Relaxed point defects in AgInMg2S4 (Cmmm)

Each is one defect in a periodic cell, named by the atoms that it adds and removes. Nearby atoms may have rearranged, and its site needn't be the most stable one. Unless it was free, the lattice is the bulk crystal's, which may come from another functional.

One S vacancy (Ag6In6Mg12S23, charge +2), loosely relaxed in r2SCAN+rVV10:
47
Lattice="-5.3094 3.7691 -7.4715 5.3094 3.7691 -7.4715 0 -7.5383 -7.4715" pbc="T T T"
Ag 0.008 0.081 -22.304
Ag 0.012 0.001 -18.723
In 0.002 3.892 -18.528
S 0.004 1.913 -16.875
S 0.005 -1.971 -16.785
Mg -2.652 -1.907 -16.825
Mg 2.661 -1.906 -16.822
S 0.003 5.628 -16.735
Ag 0.002 0.008 -14.963
S -2.701 -3.741 -14.903
S 2.72 -3.739 -14.895
S -2.748 -0.065 -14.907
S 2.753 -0.063 -14.913
In 0.003 3.768 -14.935
Mg -2.452 -1.914 -13.082
S 0.002 -1.94 -13.09
Mg 2.459 -1.909 -13.082
Mg -2.652 1.886 -13.084
Mg 2.657 1.882 -13.086
S 0 1.952 -13.103
S 0.013 5.587 -13.033
S -2.764 -0.077 -11.272
S 2.769 -0.081 -11.274
Ag -0.004 0.052 -11.264
S -2.658 -3.754 -11.234
In 0.008 -3.782 -11.229
S 2.674 -3.747 -11.231
S -2.654 3.748 -11.207
S 2.659 3.743 -11.199
In 0 3.758 -11.202
Mg -2.663 -1.896 -9.355
S 0.004 -1.881 -9.434
Mg 2.672 -1.891 -9.356
S 0.005 -5.566 -9.328
Mg -2.658 1.897 -9.326
S 0.003 1.947 -9.348
Mg 2.666 1.894 -9.321
In -0.003 -3.64 -7.645
S -2.68 -0.016 -7.493
S 2.686 -0.017 -7.492
In 0.012 3.756 -7.482
Ag 0.002 0.003 -7.437
S -0.001 -2.091 -5.62
Mg -2.654 1.866 -5.604
Mg 2.67 1.867 -5.6
S 0.01 1.972 -5.628
Ag 0.001 -0.011 -3.774

One Ag vacancy (Ag5In6Mg12S24, charge -1), loosely relaxed in r2SCAN+rVV10:
47
Lattice="-5.3094 3.7691 -7.4715 5.3094 3.7691 -7.4715 0 -7.5383 -7.4715" pbc="T T T"
Ag 0.005 -0.004 -18.725
Mg -2.677 -1.91 -16.799
S -0.004 -1.942 -16.823
Mg 2.677 -1.91 -16.802
S 0.003 1.94 -16.807
S -0.006 5.599 -16.822
In 0.005 3.809 -14.965
S -2.675 0.004 -14.945
Ag -0.001 -0.013 -14.939
S 2.683 -0.004 -14.945
Mg -2.672 -1.907 -13.091
Mg 2.678 -1.913 -13.092
Mg -2.657 1.88 -13.078
Mg 2.655 1.881 -13.077
S 0.002 1.969 -13.108
S -0.005 5.594 -13.099
S -0.004 -1.966 -13.038
S -2.619 -3.768 -11.202
In 0.005 -3.81 -11.179
S 2.63 -3.767 -11.201
In -5.304 0 -11.208
S -2.668 0.002 -11.212
Ag 0.005 0.004 -11.217
S 2.678 -0.007 -11.217
S -2.623 3.768 -11.225
In 0.003 3.805 -11.242
S 2.628 3.771 -11.226
S 0.002 1.963 -9.387
S 0.005 -5.601 -9.331
S -0.002 -1.962 -9.325
Mg -2.656 -1.881 -9.345
Mg 2.658 -1.885 -9.347
Mg -2.674 1.904 -9.337
Mg 2.673 1.905 -9.339
In 0.004 -3.81 -7.472
S -2.674 0.004 -7.478
Ag 0.007 0.012 -7.487
S 2.684 -0.006 -7.479
S -2.611 3.767 -7.479
In 0.006 3.766 -7.479
S 2.621 3.769 -7.481
S 0.006 -5.588 -5.601
S -0.004 -1.949 -5.621
Mg -2.677 1.912 -5.625
S 0.004 1.941 -5.602
Mg 2.674 1.91 -5.629
Ag -0.001 0.002 -3.699

One In vacancy (Ag6In5Mg12S24, charge -3), loosely relaxed in r2SCAN+rVV10:
47
Lattice="-5.3094 3.7691 -7.4715 5.3094 3.7691 -7.4715 0 -7.5383 -7.4715" pbc="T T T"
Ag 0.011 -0.043 -18.669
S 0 -1.929 -16.863
S -0.002 5.568 -16.85
Mg -2.573 -1.95 -16.761
Mg 2.571 -1.947 -16.761
S 0.005 1.95 -16.787
Ag -0.002 -0.094 -14.952
S -2.679 0.007 -14.933
S 2.684 0.006 -14.938
In -0.002 3.788 -14.947
Mg -2.565 -1.948 -13.126
Mg 2.576 -1.948 -13.126
Mg -2.64 1.879 -13.064
Mg 2.64 1.879 -13.061
S 0.003 1.962 -13.142
S 0.006 -1.88 -12.966
S -0.005 5.524 -13.047
In 0.002 -3.761 -11.282
S -2.624 -3.762 -11.198
S 2.63 -3.757 -11.196
S -2.722 0.001 -11.21
Ag 0.003 0.001 -11.212
S 2.723 -0.005 -11.211
S -2.629 3.757 -11.226
S 2.621 3.763 -11.225
In -0.003 3.758 -11.14
S -0.001 1.88 -9.455
S 0.012 -5.528 -9.375
Mg -2.638 -1.884 -9.359
Mg 2.645 -1.883 -9.357
S 0.003 -1.961 -9.28
Mg -2.569 1.943 -9.299
Mg 2.573 1.942 -9.299
In 0.002 -3.793 -7.476
S -2.682 -0.009 -7.484
S 2.678 -0.011 -7.488
Ag 0.002 0.094 -7.471
S -2.736 3.764 -7.478
S 2.74 3.771 -7.476
Mg -2.568 1.946 -5.66
Mg 2.575 1.945 -5.664
S 0.007 -5.569 -5.569
S -0.001 -1.952 -5.639
S 0.005 1.926 -5.562
Ag -0.01 0.04 -3.756
In 0.001 -3.77 -3.74
Ag 0.002 0 -0.005

One In vacancy (Ag6In5Mg12S24, charge -2, atomic moments summing to 0.8 μB), loosely relaxed in r2SCAN+rVV10:
47
Lattice="-5.3094 3.7691 -7.4715 5.3094 3.7691 -7.4715 0 -7.5383 -7.4715" pbc="T T T"
Ag 0.006 -0.056 -18.648
S -0.001 -1.958 -16.842
Mg -2.574 -1.935 -16.774
Mg 2.571 -1.937 -16.778
S 0.003 1.957 -16.792
S -0.008 5.582 -16.849
Ag -0.007 -0.084 -14.974
In 0.004 3.78 -14.955
S -2.773 -3.765 -14.939
S -2.684 0.01 -14.939
S 2.688 0.001 -14.938
Mg -2.6 -1.932 -13.112
Mg 2.588 -1.942 -13.117
Mg -2.648 1.884 -13.071
Mg 2.648 1.888 -13.072
S 0.002 1.951 -13.104
S -0.001 5.524 -13.077
S -0.013 -1.834 -12.95
In 0.003 -3.771 -11.288
S -2.62 -3.761 -11.194
S 2.626 -3.755 -11.2
In -5.306 -0.001 -11.212
S -2.714 -0.001 -11.211
Ag 0.003 0.001 -11.213
S 2.72 -0.002 -11.21
S -2.623 3.753 -11.222
S 2.623 3.759 -11.229
In 0.001 3.768 -11.135
S 0.014 1.833 -9.472
Mg -2.647 -1.89 -9.35
Mg 2.649 -1.888 -9.351
S 0.003 -5.526 -9.346
S 0 -1.952 -9.32
Mg -2.585 1.938 -9.305
Mg 2.602 1.93 -9.311
In 0.001 -3.783 -7.467
S -2.684 -0.004 -7.485
S 2.688 -0.013 -7.483
Ag 0.009 0.082 -7.45
S 2.778 3.763 -7.484
S 0.008 -5.586 -5.573
S -0.003 -1.959 -5.631
Mg -2.569 1.934 -5.645
Mg 2.576 1.933 -5.649
S 0.004 1.955 -5.581
Ag -0.003 0.052 -3.775
Ag 0.002 0 -0.006

One interstitial S atom (Ag6In6Mg12S25, charge -2), loosely relaxed in r2SCAN+rVV10:
49
Lattice="-5.3094 3.7691 -7.4715 5.3094 3.7691 -7.4715 0 -7.5383 -7.4715" pbc="T T T"
Ag 0.073 0.015 -18.598
S -0.032 -2 -16.902
Mg 2.668 -1.899 -16.948
S -0.068 2.106 -16.938
Mg -2.642 -1.928 -16.786
S 2.277 0.016 -15.614
Ag -0.086 0.013 -15.002
In 0.024 3.808 -14.986
S 2.66 -3.756 -14.944
In 0.013 -3.734 -14.942
S -2.605 -0.018 -14.941
S -4.948 -2.046 -13.087
S 0.048 -1.961 -13.054
Mg -2.534 -1.91 -13.121
S 3.428 0.019 -13.073
S 0.076 1.964 -13.096
Mg 2.6 2.226 -13.136
S 0.064 5.579 -13.071
Mg 2.567 -2.184 -13.001
Mg -2.529 1.914 -13.029
S -2.543 -3.826 -11.415
In 5.209 0.076 -11.315
In 0.007 -3.819 -11.174
S 2.659 -3.831 -11.16
S -2.614 0.025 -11.203
Ag -0.087 -0.014 -11.165
In 0.014 3.741 -11.214
S -2.575 3.778 -11.153
S 2.668 3.761 -11.189
S 2.271 -0.054 -10.516
Mg -2.704 -1.86 -9.517
S -5.282 1.862 -9.367
Mg -2.637 1.929 -9.37
S 0.023 -5.639 -9.33
S -0.088 -2.125 -9.225
Mg 2.619 -1.937 -9.156
Mg 2.659 1.882 -9.195
S -0.021 2.006 -9.25
Ag 0.098 -0.024 -7.607
S -2.647 0.065 -7.525
Ag -5.281 3.72 -7.473
S -2.577 3.76 -7.53
In -0.1 -3.843 -7.363
S 2.796 0.06 -7.262
Mg -2.612 1.932 -5.686
S 0.361 -1.701 -5.638
S 0.06 1.962 -5.614
Mg 2.699 1.847 -5.525
Ag 0.043 0.025 -3.753

One interstitial Mg atom (Ag6In6Mg13S24, charge +2), relaxed in r2SCAN+rVV10:
49
Lattice="-5.3094 3.7691 -7.4715 5.3094 3.7691 -7.4715 0 -7.5383 -7.4715" pbc="T T T"
Ag 0.033 -0.026 -18.618
S 0 2.118 -16.878
S 0.071 -2.057 -16.801
Mg -2.665 -1.959 -16.774
Mg 2.666 -1.909 -16.808
Ag -0.241 0.05 -15.573
In 0.004 3.878 -15.006
S -2.599 -3.765 -14.935
In 0.03 -3.78 -14.902
S -2.682 -0.04 -14.898
S 2.616 0.071 -14.926
S -0.056 2.05 -13.163
Mg 2.938 2.248 -13.184
Mg 1.049 0.001 -13.093
Mg -2.641 1.889 -13.106
S 0.001 5.597 -13.083
Mg 2.934 -2.257 -12.963
S -0.043 -2.052 -12.991
Mg -2.636 -1.893 -13.045
S -5.25 -1.838 -13.026
S 2.617 -0.057 -11.251
In 0.026 3.776 -11.254
S -2.635 -3.772 -11.174
S -2.677 0.03 -11.245
S -2.607 3.765 -11.22
S 2.653 3.788 -11.24
In 0.004 -3.879 -11.146
S 2.664 -3.865 -11.113
Ag -0.208 -0.052 -10.608
Mg -2.691 -1.859 -9.378
S 5.27 1.878 -9.402
Mg -2.661 1.954 -9.379
S 0.064 2.052 -9.358
S -0.032 -5.652 -9.281
S 0.004 -2.116 -9.277
Mg 2.613 -1.905 -9.306
Mg 2.662 1.909 -9.349
S -2.649 0.092 -7.56
Ag 0.03 0.026 -7.536
S 2.669 0.006 -7.518
Ag -5.26 3.742 -7.452
In -0.005 -3.861 -7.421
S 2.655 3.75 -7.44
S 0.061 -1.938 -5.66
Mg 2.644 1.816 -5.612
S 0.001 1.94 -5.598
Mg -2.664 1.951 -5.6
In 0.003 -3.682 -3.795
Ag 0.038 0.021 -3.764

One interstitial In atom (Ag6In7Mg12S24, charge +3), loosely relaxed in r2SCAN+rVV10:
49
Lattice="-5.3094 3.7691 -7.4715 5.3094 3.7691 -7.4715 0 -7.5383 -7.4715" pbc="T T T"
Ag -0.04 0.079 -18.652
Mg -2.685 -1.722 -16.888
S -0.054 2.045 -16.854
S -0.045 -1.872 -16.819
Mg 2.544 -1.752 -16.784
In -0.139 -3.647 -14.953
In 5.084 -3.507 -14.969
S -2.724 -3.45 -15.001
S -2.743 0.114 -14.964
Ag -0.055 0.094 -14.979
S 2.575 -3.704 -14.922
S 2.628 0.028 -14.933
In -0.269 3.631 -14.913
Mg -2.678 -1.755 -13.085
S -0.055 -1.821 -13.13
Mg -2.759 1.929 -13.12
S -0.149 5.752 -13.07
Mg 2.549 -1.764 -13.049
Mg 2.582 1.884 -13.031
S -0.069 2.017 -13.015
In -0.034 -3.571 -11.269
S -2.65 3.874 -11.265
S -2.665 -3.687 -11.199
S 2.564 -3.688 -11.222
S -2.76 0.021 -11.243
S 2.638 0.049 -11.198
Ag -0.035 0.051 -11.175
In 5.242 0.102 -11.161
In -0.015 3.863 -11.191
S 2.572 3.793 -11.122
Mg -2.427 1.934 -9.772
S -0.061 -1.9 -9.36
Mg 2.558 -1.842 -9.366
S -0.073 -5.556 -9.336
Mg -2.705 -1.858 -9.32
Mg 2.551 1.894 -9.33
S -0.017 2.048 -9.304
S 5.147 2.011 -9.345
In -0.058 -3.653 -7.479
S 2.533 0.069 -7.48
Ag -3.748 1.891 -7.485
S -2.569 -0.184 -7.416
Ag -0.056 0.081 -7.42
S -0.05 -5.566 -5.64
Mg 2.568 1.957 -5.6
S -0.006 2.097 -5.6
S -0.057 -1.943 -5.542
Mg -2.418 1.858 -5.191
Ag -0.002 0.078 -3.8

One interstitial In atom (Ag6In7Mg12S24, charge +1), loosely relaxed in r2SCAN+rVV10:
49
Lattice="-5.3094 3.7691 -7.4715 5.3094 3.7691 -7.4715 0 -7.5383 -7.4715" pbc="T T T"
Ag 0.036 -0.007 -22.266
Ag 0.216 -0.018 -18.927
Ag -1.501 0.056 -16.802
S 0.116 2.05 -16.813
Mg -2.813 -2.315 -16.665
S 0.07 -2.038 -16.737
Mg 2.731 -1.912 -16.747
S 2.684 -3.748 -14.909
S 2.813 0.013 -14.868
In 0.064 3.778 -14.901
S -2.704 -0.037 -14.673
In 0.222 -0.013 -14.618
S 0.034 -2.011 -12.956
Mg 2.781 -1.864 -13.046
S -5.251 -1.751 -12.987
Mg -2.61 1.909 -12.963
S 0.072 2.003 -12.967
Mg 2.774 1.983 -12.997
S 0.045 5.532 -13.031
Mg -2.607 -1.943 -12.928
S 2.641 -3.759 -11.412
In -5.223 0.08 -11.156
S 2.723 0.098 -11.202
S -2.564 -3.799 -11.093
In 0.074 -3.843 -11.121
S -2.584 0.006 -11.116
Ag 0.046 0.01 -11.139
S -2.592 3.727 -11.134
In 0.066 3.755 -11.108
S 2.726 3.798 -11.137
S 0.038 -1.981 -9.281
Mg -2.58 -1.866 -9.298
Mg 2.425 -1.418 -9.332
Mg -2.559 1.806 -9.257
Mg 2.746 1.986 -9.282
S 0.064 -5.597 -9.244
S -5.237 1.847 -9.247
S 0.084 1.916 -9.234
In 0.074 -3.74 -7.383
S -2.632 -0.025 -7.404
Ag 0.034 -0.005 -7.407
S 2.749 0.029 -7.396
In 0.074 3.696 -7.36
S -2.564 3.677 -7.325
Mg 2.711 1.846 -5.568
S 0.068 -1.905 -5.521
Mg -2.586 1.823 -5.515
S 0.05 1.899 -5.531
Ag 0.057 -0.005 -3.648

One interstitial In atom (Ag6In7Mg12S24, charge +2, atomic moments summing to 0.7 μB), relaxed in r2SCAN+rVV10:
49
Lattice="-5.3094 3.7691 -7.4715 5.3094 3.7691 -7.4715 0 -7.5383 -7.4715" pbc="T T T"
Ag 0.034 -0.029 -22.252
Ag 0.26 -0.01 -18.979
Mg 2.738 -1.925 -16.754
Ag -1.45 0.012 -16.827
S 0.123 2 -16.787
Mg -2.84 -2.32 -16.657
S 0.111 -1.999 -16.693
S 2.694 -3.754 -14.901
S 2.759 0.018 -14.88
In 0.058 3.783 -14.915
S -2.65 -0.039 -14.681
In 0.217 -0.011 -14.623
S 0.046 -1.959 -12.996
Mg 2.78 -1.861 -13.043
S -5.261 -1.738 -13.001
Mg -2.628 1.907 -12.967
S 0.057 1.963 -13.018
Mg 2.778 1.984 -12.994
S 0.031 5.494 -12.999
Mg -2.609 -1.931 -12.933
S 2.612 -3.735 -11.394
In -5.235 0.075 -11.151
S 2.722 0.093 -11.202
In 0.074 -3.852 -11.088
S -2.526 -3.778 -11.1
S -2.597 0.007 -11.12
Ag 0.041 0.013 -11.111
S -2.576 3.724 -11.134
In 0.062 3.766 -11.088
S 2.699 3.785 -11.139
S 0.026 -1.976 -9.278
Mg -2.579 -1.845 -9.304
Mg 2.439 -1.445 -9.331
S -5.238 1.844 -9.256
Mg -2.57 1.806 -9.251
S 0.079 1.935 -9.26
Mg 2.746 1.97 -9.271
S 0.041 -5.61 -9.213
In 0.107 -3.732 -7.393
S -2.63 -0.023 -7.398
Ag 0.033 0.015 -7.406
S 2.74 0.025 -7.389
In 0.074 3.702 -7.37
S -2.571 3.681 -7.313
Mg 2.704 1.858 -5.564
S 0.058 -1.908 -5.542
Mg -2.583 1.818 -5.515
S 0.054 1.928 -5.522
Ag 0.049 -0.005 -3.655

S in place of one Ag atom (Ag5In6Mg12S25, charge +3), loosely relaxed in r2SCAN+rVV10:
48
Lattice="-5.3094 3.7691 -7.4715 5.3094 3.7691 -7.4715 0 -7.5383 -7.4715" pbc="T T T"
S 0.11 0.021 -22.055
Ag -0.004 -0.063 -18.495
Mg -2.682 -1.826 -16.872
S 0.013 1.965 -16.887
S -0.033 -2.032 -16.806
Mg 2.678 -1.855 -16.845
S -2.673 -0.009 -14.957
Ag 0.005 0.013 -14.958
S 2.669 -0.013 -14.963
In 0.003 3.764 -15.016
S -2.799 -3.763 -14.929
S 2.722 -3.755 -14.944
S -5.282 -2.099 -13.275
S 0.023 5.96 -13.262
S -0.023 -1.952 -13.105
Mg 2.566 -1.855 -13.084
Mg -2.569 -1.831 -13.053
Mg -2.649 1.881 -13.123
Mg 2.647 1.872 -13.113
S 0.003 2.044 -13.1
S 2.631 -3.756 -11.25
Ag 0.007 0.001 -11.262
S -2.578 3.803 -11.263
S -2.632 -3.775 -11.243
In -0.004 -3.761 -11.184
S -2.693 -0.005 -11.244
S 2.694 -0.023 -11.247
S 2.571 3.78 -11.232
In -0.005 3.584 -11.06
S 0.006 -5.613 -9.388
Mg -2.637 -1.894 -9.355
S -0.002 -1.892 -9.358
Mg 2.639 -1.891 -9.356
Mg -2.673 1.842 -9.372
Mg 2.669 1.863 -9.351
S -0.028 1.846 -9.249
In 0 -3.761 -7.598
S -2.719 0.034 -7.473
S 2.723 0.029 -7.487
Ag 0 -0.071 -7.375
In 0.072 3.748 -7.446
S -0.011 -2.091 -5.627
Mg -2.568 1.843 -5.569
S 0.002 1.936 -5.608
Mg 2.584 1.884 -5.61
Ag 0.017 -0.004 -3.749
In -0.001 -3.635 -3.612
S -0.002 -1.851 -1.845

S in place of one Ag atom (Ag5In6Mg12S25, charge +1), relaxed in r2SCAN+rVV10:
48
Lattice="-5.3094 3.7691 -7.4715 5.3094 3.7691 -7.4715 0 -7.5383 -7.4715" pbc="T T T"
Ag 0.027 -0.024 -18.64
Mg -2.684 -1.888 -16.853
Mg 2.687 -1.838 -16.906
S 0.012 1.982 -16.861
S 0.057 -2.018 -16.752
S -0.012 5.646 -16.703
S -2.678 -0.032 -14.968
Ag 0.001 0.009 -15.027
S 2.689 -0.01 -14.983
S 2.88 -3.715 -14.904
In 0.009 3.782 -14.887
S 5 -3.535 -14.724
S 5.233 -2.005 -13.343
Mg -2.623 -1.888 -13.111
S 0.017 -1.931 -13.097
Mg -2.636 1.865 -13.101
S 0.009 1.867 -13.115
Mg 2.66 1.879 -13.108
Mg 2.572 -1.8 -13.038
S 0.009 5.465 -12.897
S -2.647 -3.734 -11.264
In 0.035 -3.695 -11.258
S -2.727 -0.035 -11.253
S 2.702 -3.744 -11.236
Ag -0.023 0.004 -11.226
S 2.714 -0.01 -11.226
S -2.656 3.709 -11.185
In 0.029 3.666 -11.186
S 2.706 3.729 -11.208
In 5.304 0.151 -11.05
S 0.004 -5.476 -9.538
Mg -2.649 -1.886 -9.356
Mg 2.686 1.845 -9.363
S 0.016 -1.861 -9.345
Mg 2.671 -1.897 -9.341
Mg -2.684 1.882 -9.319
S 0.061 1.919 -9.332
In 0.004 -3.754 -7.592
S -2.671 0.003 -7.479
S 2.699 -0.004 -7.469
S -2.721 3.764 -7.47
In -0.188 3.756 -7.474
Ag 0.01 -0.026 -7.408
S 0.071 1.98 -5.68
S 0.008 -2.072 -5.6
Mg -2.683 1.865 -5.584
Mg 2.696 1.823 -5.533
Ag 0.022 0.003 -3.736

S in place of one Mg atom (Ag6In6Mg11S25, charge +2), loosely relaxed in r2SCAN+rVV10:
48
Lattice="-5.3094 3.7691 -7.4715 5.3094 3.7691 -7.4715 0 -7.5383 -7.4715" pbc="T T T"
Ag -0.062 -0.08 -18.537
Mg -2.631 -1.757 -16.859
S 0.055 -1.985 -16.769
S 0.06 1.967 -16.816
S 0.027 5.586 -16.787
Mg 2.688 -2.098 -16.611
S -2.689 0.104 -15.085
S 2.738 -0.057 -14.985
In 0.057 -3.769 -14.905
Ag -0.047 0.003 -14.924
In 0.002 3.777 -14.922
S -2.732 -3.562 -14.766
S -2.933 -2.205 -13.109
S -5.02 -1.941 -13.12
S 0.032 -1.936 -13.101
Mg 2.457 -1.86 -13.081
Mg -2.63 1.834 -13.117
Mg 2.674 1.88 -13.075
S 0.037 1.972 -13.07
S 0.032 5.594 -13.045
S -2.733 -3.572 -11.471
S 2.665 -3.723 -11.257
Ag -0.025 0.021 -11.267
S 2.752 -0.036 -11.258
In 0.073 -3.707 -11.249
In -5.26 0.029 -11.17
S -2.684 0.034 -11.216
In 0.005 3.768 -11.196
S -2.632 3.796 -11.102
S 2.661 3.776 -11.133
Mg -2.638 1.739 -9.484
S -0.053 -5.515 -9.4
S -0.045 -1.891 -9.411
Mg 2.669 -1.835 -9.361
Mg -2.643 -1.782 -9.321
Mg 2.66 1.841 -9.313
S -0.04 1.981 -9.305
In 0.046 -3.682 -7.569
Ag 5.238 3.709 -7.599
S -2.654 0.044 -7.465
Ag 0.025 0.004 -7.439
S 2.684 0.007 -7.442
S 2.663 3.709 -7.374
S -0.003 -2.008 -5.611
Mg -2.663 1.729 -5.562
Mg 2.665 1.843 -5.553
S -0.064 1.993 -5.591
Ag 0.024 -0.006 -3.766

S in place of one Mg atom (Ag6In6Mg11S25, charge -2), loosely relaxed in r2SCAN+rVV10:
48
Lattice="-5.3094 3.7691 -7.4715 5.3094 3.7691 -7.4715 0 -7.5383 -7.4715" pbc="T T T"
Ag 0.109 0.097 -18.799
S 0.112 -1.863 -16.902
Mg -2.583 -1.577 -16.869
S -0.01 1.98 -16.782
Mg 2.729 -1.892 -16.694
S -0.001 5.635 -16.733
In 0.122 -3.707 -14.985
S -2.687 0.168 -15.025
Ag -0.052 -0.039 -14.934
S 2.668 0.098 -14.866
In -0.012 3.773 -14.918
Ag 5.248 -3.718 -14.793
S -3.039 -3.497 -13.786
S 0.097 -1.958 -13.093
Mg -2.638 1.828 -13.071
S 0.026 1.934 -13.086
Mg 2.572 -1.743 -13.011
S 5.025 -1.683 -12.976
Mg 2.672 1.898 -13.039
S -0.075 5.499 -13.002
S 2.611 -3.732 -11.254
Ag -0.07 -0.054 -11.266
S -2.65 3.731 -11.336
In -0.074 -3.707 -11.209
In -5.297 0.048 -11.164
S -2.701 0.008 -11.167
In -0.027 3.736 -11.175
S 2.677 3.736 -11.18
S 2.648 0.069 -11.115
S -2.594 -3.879 -10.875
Mg -2.659 1.723 -9.439
S 0.082 1.914 -9.396
S 0.083 -5.576 -9.294
Mg -2.671 -1.876 -9.338
S -0.032 -1.912 -9.293
Mg 2.612 -1.809 -9.323
Mg 2.671 1.879 -9.324
S -2.323 3.838 -8.195
S 2.662 0.048 -7.473
S 2.694 3.748 -7.495
In 0.037 -3.765 -7.409
Ag -0.013 0.024 -7.45
S -2.686 0.076 -7.406
S 0 -1.893 -5.568
Mg 2.624 1.856 -5.579
S -0.034 2.012 -5.64
Mg -2.662 1.815 -5.401
Ag 0.038 0.053 -3.671

S in place of one Mg atom (Ag6In6Mg11S25, charge +1, atomic moments summing to 0.7 μB), loosely relaxed in r2SCAN+rVV10:
48
Lattice="-5.3094 3.7691 -7.4715 5.3094 3.7691 -7.4715 0 -7.5383 -7.4715" pbc="T T T"
Ag -0.101 -0.094 -18.547
S 0.075 -1.979 -16.787
Mg -2.638 -1.882 -16.792
S 0.053 1.962 -16.817
Mg 2.686 -2.113 -16.608
S -2.688 0.093 -15.069
S 2.754 -0.088 -14.965
Ag -0.037 -0.003 -14.929
In 0.002 3.771 -14.928
S 2.651 -3.819 -14.835
S 0.002 -1.954 -13.107
Mg 2.431 -1.888 -13.074
Mg -2.63 1.865 -13.097
Mg 2.671 1.878 -13.071
S 0.028 1.962 -13.081
S 0.045 5.598 -13.068
S -5.021 -1.904 -13.045
S -2.987 -2.085 -12.884
S -2.749 -3.545 -11.415
In 0.06 -3.724 -11.252
S 2.748 -0.051 -11.274
Ag -0.055 -0.002 -11.292
S 2.646 -3.739 -11.227
S -2.604 3.829 -11.25
In 0.032 3.767 -11.208
S 2.67 3.829 -11.17
In -5.272 0.078 -11.14
S -2.698 0.186 -11.078
S -0.051 -5.539 -9.382
S -0.052 -1.901 -9.427
Mg 2.66 -1.856 -9.354
Mg -2.63 1.916 -9.369
S 0.079 1.941 -9.363
Mg -2.645 -1.768 -9.303
S 5.255 1.838 -9.296
Mg 2.659 1.861 -9.334
In 0.06 -3.685 -7.568
S -2.62 3.636 -7.646
Ag 0.013 0.014 -7.472
S 2.684 0.002 -7.478
In -0.043 3.744 -7.468
S -2.658 -0.047 -7.426
Mg -2.654 1.819 -5.69
S 0.001 -2 -5.623
Mg 2.669 1.86 -5.587
S -0.044 1.969 -5.584
Ag 0.046 -0.014 -3.743
Ag 0.004 -0.001 -0.031

S in place of one Mg atom (Ag6In6Mg11S25, charge -1, atomic moments summing to 0.7 μB), loosely relaxed in r2SCAN+rVV10:
48
Lattice="-5.3094 3.7691 -7.4715 5.3094 3.7691 -7.4715 0 -7.5383 -7.4715" pbc="T T T"
Ag -0.074 0.071 -22.172
Ag 0.072 0.094 -18.751
S 0.122 -1.902 -16.871
Mg -2.587 -1.575 -16.889
S -0.006 2.007 -16.788
Mg 2.735 -1.886 -16.722
S 0.013 5.63 -16.724
S -2.681 0.158 -15.05
In 0.124 -3.721 -14.968
Ag -0.052 -0.024 -14.93
S 2.663 0.085 -14.882
In -0.01 3.775 -14.91
S -3.074 -3.461 -13.798
S 0.074 -1.97 -13.107
Mg -2.631 1.826 -13.083
S 0.024 1.956 -13.073
Mg 2.555 -1.754 -13.027
S 5.024 -1.696 -13.017
Mg 2.669 1.892 -13.05
S -0.058 5.519 -13.007
S 2.62 -3.735 -11.267
Ag -0.05 -0.038 -11.261
S -2.625 3.746 -11.322
In -0.082 -3.705 -11.216
In -5.273 0.041 -11.161
S -2.692 0.021 -11.167
In -0.008 3.735 -11.177
S 2.672 3.724 -11.178
S 2.654 0.056 -11.129
S -2.617 -3.875 -10.919
Mg -2.645 1.711 -9.431
S 0.091 1.932 -9.359
S 0.064 -5.569 -9.298
Mg -2.671 -1.874 -9.347
S -0.034 -1.922 -9.307
Mg 2.614 -1.806 -9.325
Mg 2.687 1.871 -9.324
S -2.388 3.85 -8.191
S 2.671 0.05 -7.464
S 2.707 3.76 -7.502
In 0.046 -3.755 -7.425
Ag -0.01 0.013 -7.429
S -2.68 0.073 -7.412
Mg 2.627 1.86 -5.584
S -0.042 2.009 -5.632
S 0.007 -1.917 -5.547
Mg -2.675 1.79 -5.406
Ag 0.051 0.045 -3.668

S in place of one In atom (Ag6In5Mg12S25, charge +1), relaxed in r2SCAN+rVV10:
48
Lattice="-5.3094 3.7691 -7.4715 5.3094 3.7691 -7.4715 0 -7.5383 -7.4715" pbc="T T T"
Ag 0.006 -0.037 -18.619
Mg -2.655 -1.889 -16.806
Mg 2.651 -1.883 -16.809
S 0.003 1.955 -16.834
S 0 5.607 -16.792
S -0.001 -2.041 -16.718
S -2.693 0.004 -14.951
Ag -0.009 0.001 -14.959
S 2.685 0.007 -14.953
S 2.587 -3.767 -14.946
In 0.002 3.77 -14.948
S 0.001 -2.015 -13.153
Mg -2.657 -1.88 -13.082
Mg 2.658 -1.881 -13.082
Mg -2.657 1.889 -13.09
Mg 2.652 1.884 -13.086
S -0.004 1.952 -13.051
S 0.006 5.635 -13.088
S -2.63 -3.778 -11.2
In 0.002 -3.772 -11.217
S 2.634 -3.784 -11.195
S -2.661 0.01 -11.214
Ag -0.001 -0.002 -11.212
S 2.659 -0.002 -11.213
S -2.638 3.785 -11.231
In -0.001 3.779 -11.205
S 2.636 3.782 -11.227
S 0.003 -1.954 -9.366
S -0.007 -5.623 -9.346
Mg -2.655 -1.879 -9.342
Mg 2.657 -1.886 -9.338
Mg -2.654 1.885 -9.342
Mg 2.654 1.882 -9.343
S 0 2.013 -9.276
Ag -0.001 -7.531 -7.483
In -0.003 -3.775 -7.472
S -2.684 -0.002 -7.476
Ag 0.009 -0.001 -7.46
S 2.691 0 -7.475
S -2.589 3.764 -7.472
S -0.001 3.768 -7.475
S 0.002 2.057 -5.723
S 0 -5.607 -5.632
S -0.003 -1.955 -5.588
Mg -2.656 1.882 -5.615
Mg 2.659 1.887 -5.617
Ag -0.005 0.041 -3.806
In -0.002 -3.773 -3.742
